Relaxed structures: I-42d CuBS2(110) on P-3m1 Sm2O2S(0001)

3 cells of CuBS2(110) on 7 of Sm2O2S(0001), with [1-10] along [1-100]; the film is strained by +0.8% and −4.2% in the plane and +0.7% along its normal. The learned potential PET-MAD placed the film on the substrate, for up to three pairs of terminations. DFT then relaxed up to 6 Å on each side of the interface, with the rest of the substrate held and the rest of the film rigid, and the same atoms of each slab alone.

The interface (33 B, 33 Cu, 42 O, 87 S and 42 Sm atoms), relaxed in r2SCAN+rVV10:
237
Lattice="0 6.741 0 -13.6217 -3.3705 0 0 0 51.84" pbc="T T F"
O -9.73 -1.125 6.597
O -5.839 -1.125 6.597
O -11.676 2.246 6.597
O -7.784 2.246 6.597
O -3.893 2.246 6.597
O -0.001 2.246 6.597
O -1.947 5.616 6.597
Sm -11.677 -2.248 7.152
Sm -9.731 1.122 7.152
Sm -5.839 1.122 7.152
Sm -1.947 1.122 7.152
Sm -7.785 4.492 7.152
Sm -3.893 4.492 7.152
Sm -0.001 4.492 7.152
S -11.678 0.001 9.002
S -7.786 0.001 9.002
S -3.894 0.001 9.002
S -0.002 0.001 9.002
S -9.732 3.371 9.002
S -5.84 3.371 9.002
S -1.948 3.371 9.002
Sm -9.734 -1.125 10.848
Sm -5.842 -1.125 10.848
Sm -11.68 2.245 10.848
Sm -7.788 2.245 10.848
Sm -3.896 2.245 10.848
Sm -0.004 2.245 10.848
Sm -1.95 5.616 10.848
O -11.676 -2.247 11.384
O -9.73 1.124 11.384
O -5.838 1.123 11.384
O -1.946 1.123 11.384
O -7.784 4.494 11.384
O -3.892 4.494 11.384
O 0 4.494 11.384
O -9.73 -1.123 13.119
O -5.838 -1.123 13.119
O -11.676 2.247 13.119
O -7.784 2.247 13.119
O -3.892 2.247 13.119
O 0 2.247 13.119
O -1.946 5.617 13.119
Sm -11.676 -2.247 13.722
Sm -9.73 1.124 13.722
Sm -5.838 1.123 13.722
Sm -1.946 1.123 13.722
Sm -7.784 4.494 13.722
Sm -3.892 4.494 13.722
Sm 0 4.494 13.722
S -11.676 0 15.611
S -7.784 0 15.611
S -3.892 0 15.611
S 0 0 15.611
S -9.73 3.37 15.611
S -5.838 3.37 15.611
S -1.946 3.37 15.611
Sm -9.73 -1.123 17.501
Sm -5.838 -1.123 17.501
Sm -11.676 2.247 17.501
Sm -7.784 2.247 17.501
Sm -3.892 2.247 17.501
Sm 0 2.247 17.501
Sm -1.946 5.617 17.501
O -11.676 -2.247 18.104
O -9.73 1.124 18.104
O -5.838 1.123 18.104
O -1.946 1.123 18.104
O -7.784 4.494 18.104
O -3.892 4.494 18.104
O 0 4.494 18.104
O -9.73 -1.123 19.839
O -5.838 -1.123 19.839
O -11.676 2.247 19.839
O -7.784 2.247 19.839
O -3.892 2.247 19.839
O 0 2.247 19.839
O -1.946 5.617 19.839
Sm -11.675 -2.253 20.441
Sm -9.727 1.13 20.439
Sm -5.838 1.123 20.434
Sm -1.946 1.123 20.439
Sm -7.785 4.494 20.442
Sm -3.89 4.494 20.435
Sm -0.001 4.496 20.433
S -11.687 0.025 22.34
S -7.772 0.032 22.323
S -3.909 0.005 22.311
S -13.608 3.324 22.327
S -5.82 3.339 22.327
S -9.74 3.366 22.32
S -1.93 3.39 22.314
Sm -13.594 -1.151 24.18
Sm -5.842 -1.17 24.176
Sm -9.735 -1.09 24.195
Sm -7.791 2.302 24.222
Sm -3.817 2.269 24.244
Sm -2.009 5.649 24.186
Sm -11.671 2.236 24.29
O -1.883 1.16 24.649
O -11.682 -2.312 24.72
O -7.837 4.54 24.662
O -9.676 1.204 24.777
O -3.92 4.484 24.768
O -5.699 1.034 24.879
O -0.103 4.432 24.994
Cu -0.963 4.154 26.767
S -11.176 -0.457 26.886
Cu -5.732 0.815 26.87
S -6.702 2.815 27.031
S -2.166 6.101 27.07
S -11.466 2.506 27.513
S -2.388 2.478 27.456
Cu -10.392 -2.329 27.634
S -6.961 -0.885 27.553
B -1.544 0.831 27.83
B -10.554 0.898 27.864
B -6.088 4.233 27.89
S -13.62 -2.381 28.899
Cu -12.287 -0.524 28.86
S -9.05 1.018 28.948
S -4.524 4.356 28.915
Cu -3.263 -0.513 28.977
Cu -7.744 2.875 28.978
B -7.956 -0.543 29.149
B -12.559 2.781 29.107
B -3.429 2.79 29.076
S -4.586 1.26 29.227
S -0.037 4.601 29.239
S -9.066 -2.106 29.357
S -6.807 -0.417 30.699
S -11.383 2.933 30.672
S -2.29 2.931 30.661
B -5.636 1.09 30.841
B -1.115 4.434 30.839
B -10.219 -2.295 30.887
Cu -10.189 1.098 30.899
Cu -1.089 1.097 30.883
Cu -5.619 4.477 30.882
S -11.37 -0.767 31.029
S -2.267 5.973 31.038
S -6.797 2.614 31.052
S -13.617 0.925 32.439
S -4.536 0.925 32.439
S -9.076 4.296 32.439
B -12.469 -0.596 32.634
Cu -7.887 -0.595 32.637
B -3.388 -0.596 32.634
Cu -12.428 2.776 32.637
B -7.929 2.775 32.634
Cu -3.347 2.776 32.637
S -13.62 -2.116 32.826
S -9.079 1.255 32.826
S -4.538 4.625 32.826
S -11.35 -0.429 34.212
S -2.269 -0.429 34.212
S -6.81 2.941 34.212
Cu -10.157 -2.277 34.403
B -10.199 1.09 34.404
Cu -5.616 1.094 34.403
B -1.118 1.09 34.404
B -5.658 4.46 34.404
Cu -1.075 4.464 34.403
S -6.805 -0.757 34.598
S -11.345 2.613 34.598
S -2.264 2.613 34.598
S -13.617 -2.445 35.981
S -9.076 0.925 35.981
S -4.536 4.296 35.981
Cu -12.428 -0.595 36.179
B -7.929 -0.596 36.176
Cu -3.347 -0.595 36.179
B -12.469 2.775 36.176
Cu -7.887 2.776 36.179
B -3.388 2.775 36.176
S -9.079 -2.116 36.367
S -13.62 1.255 36.367
S -4.538 1.255 36.367
S -6.81 -0.429 37.754
S -11.35 2.942 37.754
S -2.269 2.941 37.754
B -10.199 -2.28 37.945
Cu -10.157 1.094 37.944
B -5.658 1.09 37.945
Cu -1.075 1.094 37.944
Cu -5.616 4.464 37.944
B -1.118 4.46 37.945
S -11.345 -0.757 38.14
S -6.805 2.613 38.14
S -2.264 5.984 38.14
S -13.617 0.925 39.522
S -4.536 0.925 39.522
S -9.076 4.296 39.522
B -12.469 -0.596 39.717
Cu -7.887 -0.595 39.72
B -3.388 -0.596 39.717
Cu -12.428 2.776 39.72
B -7.929 2.775 39.717
Cu -3.347 2.776 39.72
S -13.62 -2.116 39.908
S -9.079 1.255 39.908
S -4.538 4.625 39.908
S -11.358 -0.423 41.329
S -2.277 -0.423 41.329
S -6.818 2.948 41.329
Cu -10.169 -2.292 41.457
B -10.199 1.103 41.475
Cu -5.629 1.079 41.457
B -1.118 1.103 41.475
Cu -1.088 4.449 41.457
B -5.659 4.473 41.475
S -6.827 -0.766 41.677
S -11.367 2.605 41.677
S -2.286 2.605 41.677
S -13.592 -2.419 43.018
S -9.051 0.952 43.018
S -4.511 4.322 43.018
B -7.988 -0.622 43.252
B -12.529 2.749 43.252
B -3.448 2.749 43.252
S -9.088 -2.191 43.448
S -4.548 1.18 43.448
S -0.007 4.55 43.448
Cu -12.236 -0.673 43.545
Cu -3.155 -0.673 43.545
Cu -7.696 2.698 43.545
B -10.599 -2.075 44.561
B -6.059 1.296 44.561
B -1.518 4.666 44.561
Cu -10.452 1.121 44.692
Cu -1.371 1.121 44.692
Cu -5.912 4.492 44.692
S -6.983 -0.329 44.867
S -11.523 3.041 44.867
S -2.442 3.041 44.867
S -11.184 -0.731 45.562
S -6.643 2.639 45.562
S -2.103 6.01 45.562

The strained slab of I-42d CuBS2(110) alone (33 B, 33 Cu and 66 S atoms), relaxed in r2SCAN+rVV10:
132
Lattice="0 6.741 0 -13.6217 -3.3705 0 0 0 32" pbc="T T F"
S -11.097 -0.535 6.577
S -6.557 2.837 6.577
S -2.016 6.207 6.576
S -6.913 -0.944 7.322
S -11.453 2.426 7.324
S -2.372 2.426 7.323
Cu -10.375 -2.385 7.457
Cu -5.835 0.986 7.456
Cu -1.294 4.356 7.456
B -10.536 0.793 7.626
B -1.456 0.794 7.626
B -5.997 4.165 7.627
Cu -12.16 -0.604 8.588
Cu -3.079 -0.604 8.587
Cu -7.62 2.767 8.588
S -13.547 -2.445 8.731
S -9.006 0.925 8.731
S -4.466 4.295 8.731
B -7.911 -0.645 8.934
B -12.452 2.726 8.934
B -3.37 2.726 8.934
S -13.528 1.14 9.148
S -4.447 1.141 9.148
S -8.988 4.511 9.149
S -6.761 -0.521 10.51
S -11.301 2.849 10.51
S -2.22 2.849 10.51
B -10.135 -2.39 10.703
Cu -10.105 1.005 10.709
B -5.594 0.981 10.703
Cu -1.024 1.005 10.709
Cu -5.565 4.376 10.709
B -1.054 4.351 10.703
S -11.293 -0.858 10.842
S -6.752 2.513 10.842
S -2.211 5.883 10.842
S -13.549 0.838 12.266
S -4.468 0.838 12.266
S -9.009 4.208 12.266
B -12.402 -0.684 12.461
Cu -7.82 -0.683 12.464
B -3.321 -0.684 12.461
Cu -12.36 2.688 12.464
B -7.861 2.687 12.461
Cu -3.279 2.688 12.464
S -13.552 -2.204 12.653
S -9.012 1.167 12.653
S -4.471 4.537 12.653
S -11.283 -0.517 14.039
S -2.202 -0.517 14.039
S -6.742 2.854 14.039
Cu -10.089 -2.365 14.229
B -10.132 1.002 14.231
Cu -5.549 1.006 14.229
B -1.05 1.002 14.231
B -5.591 4.373 14.231
Cu -1.008 4.377 14.229
S -6.737 -0.845 14.425
S -11.278 2.526 14.425
S -2.197 2.526 14.425
S -13.549 -2.533 15.807
S -9.009 0.838 15.807
S -4.468 4.208 15.807
Cu -12.36 -0.682 16.006
B -7.861 -0.684 16.003
Cu -3.279 -0.682 16.006
B -12.402 2.687 16.003
Cu -7.82 2.688 16.006
B -3.321 2.687 16.003
S -9.012 -2.204 16.194
S -13.552 1.167 16.194
S -4.471 1.167 16.194
S -6.742 -0.517 17.58
S -11.283 2.854 17.58
S -2.202 2.854 17.58
B -10.132 -2.368 17.772
Cu -10.089 1.006 17.771
B -5.591 1.002 17.772
Cu -1.008 1.006 17.771
Cu -5.549 4.377 17.771
B -1.05 4.373 17.772
S -11.278 -0.845 17.966
S -6.737 2.526 17.966
S -2.197 5.896 17.966
S -13.549 0.838 19.349
S -4.468 0.838 19.349
S -9.009 4.208 19.349
B -12.402 -0.684 19.544
Cu -7.82 -0.683 19.547
B -3.321 -0.684 19.544
Cu -12.36 2.688 19.547
B -7.861 2.687 19.544
Cu -3.279 2.688 19.547
S -13.552 -2.204 19.735
S -9.012 1.167 19.735
S -4.471 4.537 19.735
S -11.291 -0.51 21.156
S -2.21 -0.51 21.156
S -6.75 2.86 21.156
Cu -10.102 -2.379 21.284
B -10.132 1.015 21.302
Cu -5.561 0.991 21.284
B -1.051 1.015 21.302
B -5.591 4.386 21.302
Cu -1.021 4.362 21.284
S -6.759 -0.854 21.503
S -11.3 2.517 21.503
S -2.219 2.517 21.503
S -13.524 -2.506 22.845
S -8.984 0.864 22.845
S -4.443 4.235 22.845
B -7.921 -0.709 23.079
B -12.461 2.661 23.079
B -3.38 2.661 23.079
S -13.561 1.092 23.274
S -4.48 1.092 23.274
S -9.021 4.462 23.274
Cu -12.169 -0.76 23.372
Cu -3.088 -0.76 23.372
Cu -7.628 2.61 23.372
B -10.532 -2.162 24.388
B -5.991 1.208 24.388
B -1.45 4.579 24.388
Cu -10.385 1.034 24.519
Cu -1.304 1.034 24.519
Cu -5.844 4.404 24.519
S -6.915 -0.417 24.694
S -11.456 2.954 24.694
S -2.375 2.954 24.694
S -11.117 -0.819 25.389
S -6.576 2.552 25.389
S -2.035 5.922 25.389
